Relaxed surfaces of Mg3Cu2 (P4132)

Miller indices refer to the conventional cell with roughly a = 6.9 Å. A slab's termination, or an adsorbate's site, needn't be the most stable one. Unless it was free, the lattice is the bulk crystal's, which may come from another functional.

A (110) slab (24 Cu and 36 Mg atoms), relaxed in r2SCAN:
60
Lattice="6.9044 0 0 0 9.7643 0 0 0 28.9664" pbc="T T F"
Mg 1.922 9.198 7.282
Mg 4.319 3.648 7.691
Mg 4.96 0.546 7.991
Mg 3.684 6.733 8.009
Cu 2.323 1.773 8.575
Cu 6.392 5.504 8.617
Mg 6.683 2.72 9.006
Mg 2.002 4.592 9.074
Cu 1.256 7.323 9.16
Cu 0.483 0.083 9.256
Mg 5.612 7.802 9.797
Mg 3.123 9.362 9.98
Cu 3.978 2.469 10.204
Cu 4.659 4.941 10.173
Cu 5.618 0.689 10.87
Cu 3.02 6.704 10.866
Mg 1.415 1.616 11.235
Mg 0.341 5.785 11.222
Mg 0.862 8.567 11.625
Mg 6.045 3.214 11.941
Mg 2.614 4.171 11.966
Mg 4.382 8.539 12.493
Mg 3.815 1.608 12.914
Mg 4.871 5.733 12.92
Cu 6.463 0.68 13.278
Cu 2.223 6.677 13.267
Cu 1.296 2.452 13.903
Cu 0.491 4.882 13.895
Mg 2.128 9.36 14.145
Mg 6.581 7.717 14.159
Mg 5.581 2.846 14.822
Mg 3.129 4.488 14.807
Cu 3.943 7.323 15.071
Cu 4.748 9.754 15.064
Cu 3.01 1.761 15.688
Cu 5.675 5.529 15.7
Mg 1.419 6.473 16.047
Mg 0.362 0.833 16.052
Mg 0.93 3.666 16.473
Mg 6.066 8.034 17
Mg 2.593 8.991 17.025
Mg 4.314 3.638 17.342
Mg 4.867 0.825 17.732
Mg 3.794 6.421 17.744
Cu 2.166 1.752 18.096
Cu 6.472 5.501 18.1
Cu 1.207 7.264 18.794
Cu 0.526 9.737 18.762
Mg 6.575 2.844 18.986
Mg 2.16 4.403 19.17
Cu 3.935 2.358 19.71
Cu 4.708 4.882 19.807
Mg 5.455 7.613 19.893
Mg 3.231 9.485 19.96
Cu 2.94 6.702 20.349
Cu 5.775 0.668 20.391
Mg 1.508 1.895 20.976
Mg 0.232 5.472 20.958
Mg 0.866 8.558 21.275
Mg 5.374 3.007 21.684

A (110) slab (24 Cu and 36 Mg atoms), relaxed in r2SCAN with the first 23 atoms held:
60
Lattice="6.9044 0 0 0 9.7643 0 0 0 28.4942" pbc="T T F"
Mg 0.863 3.662 11.57
Mg 6.041 8.072 12.042
Mg 2.589 9.016 12.042
Mg 4.315 3.662 12.514
Mg 4.844 0.846 12.889
Mg 3.786 6.477 12.889
Cu 2.199 1.773 13.263
Cu 6.432 5.55 13.263
Cu 0.472 0 13.931
Cu 1.254 7.323 13.931
Mg 6.57 2.815 14.109
Mg 2.06 4.508 14.109
Mg 5.512 7.697 14.857
Mg 3.118 9.39 14.857
Cu 3.925 2.441 15.036
Cu 4.706 4.882 15.036
Cu 5.651 0.668 15.704
Cu 2.98 6.655 15.704
Mg 1.392 1.595 16.078
Mg 0.334 5.729 16.078
Mg 0.863 8.544 16.452
Mg 6.041 3.189 16.924
Mg 2.589 4.134 16.924
Mg 6.503 2.828 7.188
Mg 2.128 4.495 7.188
Mg 4.315 8.544 7.682
Mg 3.672 1.854 7.984
Mg 4.958 5.469 7.984
Cu 6.304 0.608 8.605
Cu 2.327 6.715 8.605
Cu 1.254 2.413 9.143
Cu 0.472 4.91 9.143
Mg 6.649 7.619 9.075
Mg 1.981 9.468 9.075
Mg 5.517 2.831 9.97
Mg 3.113 4.492 9.97
Cu 3.985 7.331 10.247
Cu 4.646 9.757 10.247
Cu 3.002 1.786 10.837
Cu 5.628 5.537 10.837
Mg 0.346 0.85 11.228
Mg 1.381 6.473 11.228
Mg 4.315 8.544 17.358
Mg 3.775 1.576 17.723
Mg 4.855 5.748 17.723
Cu 6.452 0.661 18.093
Cu 2.178 6.662 18.093
Cu 1.206 2.441 18.731
Cu 0.52 4.882 18.731
Mg 6.501 7.805 19.138
Mg 2.13 9.282 19.138
Cu 4.659 0.043 19.743
Cu 3.971 7.28 19.743
Mg 5.443 2.757 19.853
Mg 3.187 4.566 19.853
Cu 2.904 1.816 20.308
Cu 5.727 5.508 20.308
Mg 0.21 0.613 20.884
Mg 1.516 6.71 20.884
Mg 0.863 3.662 21.247

A (111) slab (24 Cu and 36 Mg atoms), relaxed in r2SCAN with the first 20 atoms held:
60
Lattice="9.7643 0 0 4.8821 8.4561 0 0 0 25.6678" pbc="T T F"
Mg 1.693 0 11.146
Mg 8.918 1.466 11.146
Mg 4.036 6.99 11.146
Mg 6.103 1.682 11.757
Mg 3.287 2.33 11.757
Mg 5.256 4.444 11.757
Cu 7.991 3.842 12.368
Cu 12.205 5 12.368
Cu 9.096 8.07 12.368
Cu 9.764 5.637 12.819
Mg 10.513 2.819 13.139
Mg 6.949 6.399 13.139
Mg 11.831 7.695 13.139
Cu 0 0 13.459
Cu 2.441 0.638 13.91
Cu 7.991 1.795 13.91
Cu 4.214 6.023 13.91
Mg 5.256 1.193 14.522
Mg 3.287 3.307 14.522
Mg 6.103 3.955 14.522
Mg 4.098 1.295 7.254
Mg 6.594 2.902 7.254
Mg 3.954 4.26 7.254
Mg 10.927 4.456 7.71
Mg 8.159 5.222 7.71
Mg 10.207 7.235 7.71
Cu 9.082 2.546 8.56
Cu 12.783 6.592 8.56
Cu 7.428 7.774 8.56
Cu 0 0 8.975
Mg 7.084 0.709 8.989
Mg 1.954 1.967 8.989
Mg 5.608 5.78 8.989
Cu 4.882 2.819 9.533
Cu 4.249 0.423 9.947
Cu 7.273 3.469 9.947
Cu 3.124 4.565 9.947
Mg 10.218 4.022 10.546
Mg 8.139 6.052 10.546
Mg 10.936 6.838 10.546
Mg 8.849 4.204 15.106
Mg 11.463 5.562 15.106
Mg 8.98 7.147 15.106
Mg 10.285 1.643 15.736
Mg 6.044 7.183 15.736
Mg 12.963 8.086 15.736
Cu 3.139 1.02 16.333
Cu 7.312 2.209 16.333
Cu 4.196 5.228 16.333
Cu 4.882 2.819 16.654
Cu 9.764 5.637 17.284
Mg 5.401 0.114 17.485
Mg 2.281 3.721 17.485
Mg 6.964 4.621 17.485
Cu 9.342 3.219 17.574
Cu 12.069 6.481 17.574
Cu 7.881 7.212 17.574
Mg 1.544 0.833 18.444
Mg 8.271 0.92 18.444
Mg 4.831 6.703 18.444

A (210) slab (32 Cu and 48 Mg atoms), relaxed in r2SCAN:
80
Lattice="6.9044 0 0 0 15.4387 0 0 0 26.3723" pbc="T T F"
Mg 6.221 11.924 7.17
Mg 3.689 0.279 7.334
Mg 1.995 2.976 7.272
Mg 2.14 13.184 7.635
Cu 6.61 14.522 7.55
Mg 0.486 6.927 7.989
Cu 5.739 9.307 8.234
Mg 5.014 3.934 8.284
Mg 1.592 9.75 8.427
Cu 4.026 11.154 8.411
Cu 1.341 0.648 8.528
Mg 4.216 6.925 8.657
Cu 4.699 13.529 8.732
Mg 5.685 0.962 9.202
Cu 2.185 4.905 9.15
Cu 0.511 3.034 9.37
Mg 3.168 2.364 9.916
Mg 6.314 11.147 9.991
Cu 2.989 14.871 9.965
Mg 0.318 13.963 10.051
Mg 6.423 5.564 10.308
Mg 2.44 12.041 10.31
Cu 6.466 8.353 10.368
Mg 3.857 9.399 10.379
Mg 2.051 7.146 10.68
Cu 3.881 4.905 11.001
Cu 5.631 3.027 11.098
Mg 0.906 1.029 11.221
Cu 1.296 9.811 11.538
Mg 4.817 13.205 11.526
Mg 1.398 3.804 11.738
Cu 4.716 7.174 11.805
Mg 4.416 0.643 11.977
Cu 2.207 14.059 12.227
Cu 0.496 12.156 12.322
Mg 5.607 9.934 12.548
Cu 3.004 8.622 12.988
Mg 6.047 4.924 13.083
Mg 0.346 7.627 13.055
Mg 3.132 11.494 13.085
Mg 3.799 3.18 13.317
Mg 2.595 5.883 13.29
Mg 6.584 14.752 13.287
Cu 6.456 2.185 13.384
Mg 2.155 0.874 13.824
Cu 5.66 12.187 14.145
Cu 3.948 14.09 14.05
Mg 0.964 10.164 14.395
Cu 1.263 3.633 14.568
Mg 4.85 7.003 14.634
Cu 4.749 0.996 14.835
Mg 1.364 13.041 14.847
Mg 4.358 9.778 15.151
Cu 2.179 7.78 15.274
Cu 0.429 5.902 15.372
Mg 5.503 3.661 15.692
Mg 0.405 1.408 15.993
Cu 3.014 2.454 16.004
Mg 2.971 5.244 16.064
Mg 5.892 14.205 16.063
Mg 3.77 12.283 16.321
Cu 6.441 11.374 16.408
Mg 2.862 15.099 16.382
Mg 6.62 8.443 16.457
Cu 3.964 7.773 17.003
Cu 5.637 5.902 17.222
Mg 2.233 9.845 17.17
Cu 1.247 12.717 17.64
Mg 0.763 3.883 17.715
Cu 4.794 10.159 17.844
Mg 5.044 1.057 17.945
Cu 0.574 15.092 17.961
Cu 2.286 1.5 18.139
Mg 1.562 6.873 18.088
Mg 3.939 3.88 18.383
Mg 5.592 13.061 18.738
Cu 3.158 11.723 18.822
Mg 0.237 10.528 19.039
Mg 5.447 7.831 19.1
Mg 2.769 14.322 19.202

A (221) slab (40 Cu and 60 Mg atoms), relaxed in r2SCAN with the first 31 atoms held:
100
Lattice="9.7643 0 0 4.8821 14.6464 0 0 0 25.6971" pbc="T T F"
Mg 6.103 11.142 10.742
Cu 7.991 13.387 10.742
Mg 2.067 1.411 10.789
Cu 2.441 4.214 10.797
Mg 8.918 7.947 11.011
Mg 5.256 4.915 11.234
Cu 9.096 1.259 11.633
Mg 10.513 12.612 11.763
Cu 4.214 9.319 11.893
Mg 10.138 5.663 12.292
Mg 4.036 2.631 12.515
Cu 7.323 6.364 12.729
Mg 6.949 9.167 12.737
Cu 9.764 9.987 12.838
Cu 7.991 11.837 12.783
Mg 6.103 14.082 12.784
Mg 6.575 1.221 12.914
Mg 8.17 3.629 12.867
Mg 1.221 3.005 13.044
Cu 3.109 5.25 13.044
Cu 4.882 7.1 12.989
Mg 13.052 13.459 12.96
Mg 11.831 7.92 13.09
Cu 12.205 10.723 13.098
Mg 8.918 14.456 13.313
Mg 5.256 11.424 13.535
Cu 9.096 7.769 13.934
Mg 5.63 4.475 14.064
Cu 9.096 1.182 14.195
Mg 10.138 12.173 14.594
Mg 4.036 9.141 14.816
Mg 5.567 13.507 7.025
Mg 4.898 7.585 7.626
Mg 12.064 10.642 7.815
Cu 9.317 10.92 7.787
Mg 8.672 4.116 8.031
Mg 6.011 1.31 8.094
Mg 3.212 5.301 8.208
Mg 7.04 9.577 8.186
Mg 3.143 0.242 8.377
Mg 1.645 2.944 8.377
Mg 5.991 4.831 8.374
Cu 4.926 11.468 8.417
Cu 12.985 13.326 8.358
Cu 12.103 7.951 8.456
Cu 7.844 6.92 8.576
Cu 9.726 8.68 8.568
Cu 7.382 12.251 8.573
Mg 8.998 1.269 8.662
Mg 10.331 13.075 8.823
Mg 10.375 6.064 9.251
Cu 4.165 9.378 9.401
Cu 4.178 2.836 9.53
Mg 5.341 13.768 9.971
Mg 8.864 10.78 10.321
Mg 6.976 2.679 10.37
Mg 6.05 7.642 10.423
Cu 12.212 14.502 10.42
Cu 7.946 5.335 10.496
Mg 13.038 11.763 10.549
Cu 9.741 3.469 10.572
Mg 11.436 9.429 10.614
Cu 4.88 0.624 10.657
Mg 3.205 6.888 10.706
Cu 3.149 3.681 15.038
Cu 7.316 12.881 15.034
Mg 2.08 1.021 15.056
Mg 10.982 6.068 15.098
Mg 8.085 10.207 15.117
Cu 4.893 1.805 15.155
Mg 6.572 7.653 15.214
Cu 4.858 13.616 15.25
Mg 8.189 5.315 15.256
Cu 12.834 11.767 15.329
Cu 7.329 2.574 15.386
Mg 10.933 9.454 15.401
Mg 4.002 6.321 15.477
Mg 11.86 14.411 15.454
Mg 10.338 3.368 15.997
Cu 9.072 14.245 16.299
Cu 9.068 7.691 16.452
Mg 5.5 11.042 16.577
Mg 5.426 4.018 17.002
Mg 9.022 1.18 17.113
Cu 2.551 4.899 17.154
Cu 4.866 8.439 17.253
Cu 12.737 10.192 17.251
Cu 8.067 3.792 17.386
Cu 9.846 5.566 17.401
Cu 7.24 9.148 17.367
Mg 6.536 14.135 17.446
Mg 3.113 2.226 17.457
Mg 10.884 12.274 17.451
Mg 11.967 7.553 17.63
Mg 8.107 11.792 17.617
Mg 6.002 1.153 17.722
Mg 13.563 12.996 17.808
Cu 4.464 6.2 18.009
Mg 7.178 6.458 17.992
Mg 9.797 9.511 18.198

A (310) slab (40 Cu and 60 Mg atoms), relaxed in r2SCAN:
100
Lattice="6.9044 0 0 0 21.8336 0 0 0 25.1332" pbc="T T F"
Cu 1.237 21.75 7.456
Mg 5.029 3.248 7.635
Mg 6.155 11.008 7.551
Mg 0.358 6.077 7.675
Mg 6.526 16.241 7.828
Mg 5.47 21.813 7.762
Mg 3.857 14.534 8.176
Mg 2.468 17.273 8.244
Mg 0.428 19.291 8.191
Mg 4.116 6.059 8.349
Cu 5.726 8.335 8.302
Mg 2.057 12.149 8.268
Cu 6.525 13.54 8.33
Cu 0.434 2.091 8.367
Cu 2.966 20.353 8.496
Cu 2.041 3.978 8.613
Mg 1.57 8.733 8.563
Cu 3.966 10.048 8.687
Mg 3.062 1.389 8.751
Cu 1.402 14.888 9.395
Cu 4.709 12.261 9.464
Mg 4.871 18.341 9.579
Mg 6.377 4.492 9.846
Mg 0.718 21.629 9.896
Cu 5.559 1.829 10.112
Cu 3.827 3.697 10.31
Cu 6.429 7.174 10.343
Mg 6.309 9.925 10.299
Mg 5.635 15.022 10.328
Cu 0.531 17.187 10.326
Mg 1.991 5.964 10.387
Mg 3.859 8.155 10.491
Cu 2.238 19.072 10.469
Mg 4.408 21.148 10.563
Mg 2.488 10.732 10.784
Mg 0.359 12.637 10.781
Cu 3.016 13.546 10.76
Mg 1.328 2.442 10.851
Mg 3.175 16.455 11.015
Cu 4.658 5.773 11.544
Mg 6.551 19.584 11.636
Cu 1.278 8.411 11.687
Cu 6.419 0.606 12.2
Mg 4.866 11.686 12.184
Mg 0.975 15.019 12.206
Cu 5.691 16.992 12.188
Mg 3.747 1.598 12.302
Cu 3.961 18.876 12.322
Mg 5.998 3.363 12.425
Mg 2.13 21.039 12.4
Mg 2.546 4.279 12.708
Mg 5.582 8.437 12.733
Mg 0.295 6.044 12.831
Cu 0.508 10.599 12.811
Cu 2.967 7.036 12.933
Cu 2.239 12.484 12.945
Mg 4.428 14.456 12.928
Mg 1.414 17.79 12.95
Cu 4.73 21.065 13.446
Mg 3.099 9.891 13.497
Cu 1.206 1.869 13.59
Mg 6.627 13.02 14.118
Mg 4.78 5.2 14.282
Mg 5.941 18.743 14.349
Cu 6.468 15.929 14.373
Mg 3.811 16.839 14.352
Mg 0.956 8.327 14.57
Mg 0.407 21.32 14.642
Mg 5.444 1.677 14.747
Cu 5.69 10.403 14.664
Cu 2.977 0.468 14.79
Cu 0.375 3.945 14.823
Cu 3.983 12.288 14.807
Mg 2.182 14.453 14.805
Mg 2.857 19.551 14.835
Cu 2.107 5.813 15.021
Mg 4.17 7.846 15.237
Mg 2.925 3.149 15.287
Mg 1.419 11.135 15.555
Cu 4.854 14.587 15.738
Cu 1.257 17.214 15.669
Mg 6.515 6.253 16.382
Cu 0.514 19.427 16.446
Cu 5.493 3.664 16.52
Cu 6.418 9.122 16.637
Mg 5.022 20.742 16.57
Mg 0.664 1.583 16.784
Cu 3.886 5.551 16.766
Cu 3.072 15.936 16.803
Cu 2.274 21.141 16.831
Mg 3.88 10.184 16.942
Mg 5.92 12.202 16.889
Mg 5.509 17.326 16.866
Mg 0.404 14.942 16.957
Mg 3.074 13.234 17.305
Mg 2.018 7.663 17.371
Mg 3.81 1.565 17.458
Mg 1.577 4.394 17.498
Mg 2.703 18.467 17.582
Cu 4.689 7.725 17.677

A (100) slab (16 Cu and 24 Mg atoms), relaxed in r2SCAN:
40
Lattice="6.9044 0 0 0 6.9044 0 0 0 27.4609" pbc="T T F"
Mg 3.572 4.433 7.24
Cu 1.171 5.554 7.693
Mg 5.53 6.476 7.737
Mg 1.184 1.439 7.972
Cu 6.373 3.903 8.293
Mg 4.256 2.028 8.817
Cu 3.014 6.456 9.068
Mg 2.024 3.774 9.575
Cu 4.683 4.708 9.887
Mg 0.348 6.243 10.007
Mg 6.562 2.468 10.57
Cu 2.208 1.271 10.784
Mg 4.793 0.326 11.188
Cu 3.928 2.984 11.562
Mg 2.554 5.54 11.714
Mg 6.084 4.819 12.309
Cu 0.464 0.464 12.5
Mg 1.384 3.098 12.875
Cu 5.647 2.182 13.255
Mg 3.098 0.874 13.432
Mg 3.807 4.326 14.029
Cu 1.257 5.634 14.206
Mg 5.52 6.551 14.586
Cu 6.44 3.917 14.961
Mg 0.82 1.367 15.152
Mg 4.351 2.088 15.747
Cu 2.976 6.436 15.899
Mg 2.111 3.778 16.273
Cu 4.696 4.723 16.677
Mg 0.343 5.92 16.891
Mg 6.557 2.79 17.454
Cu 2.221 1.256 17.574
Mg 4.88 0.322 17.886
Cu 3.89 3.004 18.393
Mg 2.648 5.48 18.644
Cu 0.532 0.451 19.168
Mg 5.72 4.891 19.489
Mg 1.374 3.024 19.723
Cu 5.733 2.102 19.768
Mg 3.332 0.981 20.221

A (211) slab (32 Cu and 48 Mg atoms), relaxed in r2SCAN:
80
Lattice="9.7643 0 0 0 11.9588 0 0 0 25.4816" pbc="T T F"
Mg 7.446 3.402 7.112
Mg 8.155 10.312 7.25
Mg 1.209 11.264 7.467
Cu 9.059 1.31 7.742
Mg 5.113 7.967 7.836
Mg 4.275 10.8 8.015
Cu 0.033 3.787 8.092
Mg 0.609 6.653 8.132
Mg 6.587 0.664 8.546
Cu 7.85 7.805 8.456
Cu 2.437 8.879 8.613
Cu 2.368 4.204 8.684
Mg 3.884 1.802 8.84
Cu 7.996 5.374 8.938
Mg 5.331 4.519 9.085
Cu 0.028 9.23 9.164
Mg 1.187 1.903 9.596
Cu 9.111 11.665 9.595
Mg 6.787 9.913 9.7
Mg 3.194 6.495 9.764
Mg 8.142 2.625 9.892
Mg 2.181 11.133 10.107
Mg 6.044 7.08 10.396
Cu 4.203 9.205 10.381
Mg 0.42 4.601 10.519
Cu 4.874 11.705 10.682
Mg 8.956 7.114 10.836
Cu 3.138 3.723 10.927
Mg 5.56 2.512 11.248
Cu 7.311 0.215 11.321
Cu 7.329 4.814 11.332
Mg 1.706 8.513 11.355
Cu 3.09 1.292 11.711
Mg 8.875 9.86 11.808
Cu 4.883 5.221 11.999
Mg 0.406 0.46 12.107
Mg 2.173 5.874 12.445
Cu 4.232 7.69 12.405
Mg 6.074 9.846 12.529
Mg 3.26 10.517 12.695
Mg 8.142 2.439 12.787
Mg 1.192 3.11 12.952
Mg 7.055 7.081 13.036
Cu 9.115 5.265 13.076
Mg 5.288 0.536 13.374
Cu 0.001 7.734 13.482
Mg 3.993 3.095 13.674
Cu 7.972 11.664 13.77
Mg 6.588 4.443 14.126
Cu 2.447 8.141 14.15
Cu 2.429 0.782 14.161
Mg 0.678 10.443 14.233
Mg 4.074 5.842 14.646
Cu 8.02 9.233 14.555
Cu 9.756 1.25 14.799
Mg 5.302 8.354 14.962
Cu 9.085 3.75 15.101
Mg 1.162 5.875 15.085
Mg 7.063 1.822 15.374
Mg 3.26 10.33 15.59
Mg 8.076 6.461 15.718
Mg 1.905 3.042 15.781
Cu 4.229 1.29 15.887
Mg 6.069 11.053 15.886
Cu 4.91 3.726 16.318
Mg 0.449 8.436 16.397
Cu 3.114 7.582 16.543
Mg 8.766 11.154 16.642
Cu 7.25 8.751 16.798
Mg 1.705 0.333 16.935
Cu 7.319 4.076 16.869
Cu 2.968 5.15 17.026
Mg 5.491 6.303 17.349
Cu 4.915 9.168 17.389
Mg 9.157 2.155 17.466
Mg 0.231 4.988 17.646
Cu 4.177 11.645 17.74
Mg 6.091 1.691 18.014
Mg 3.273 2.644 18.231
Mg 2.564 9.554 18.369
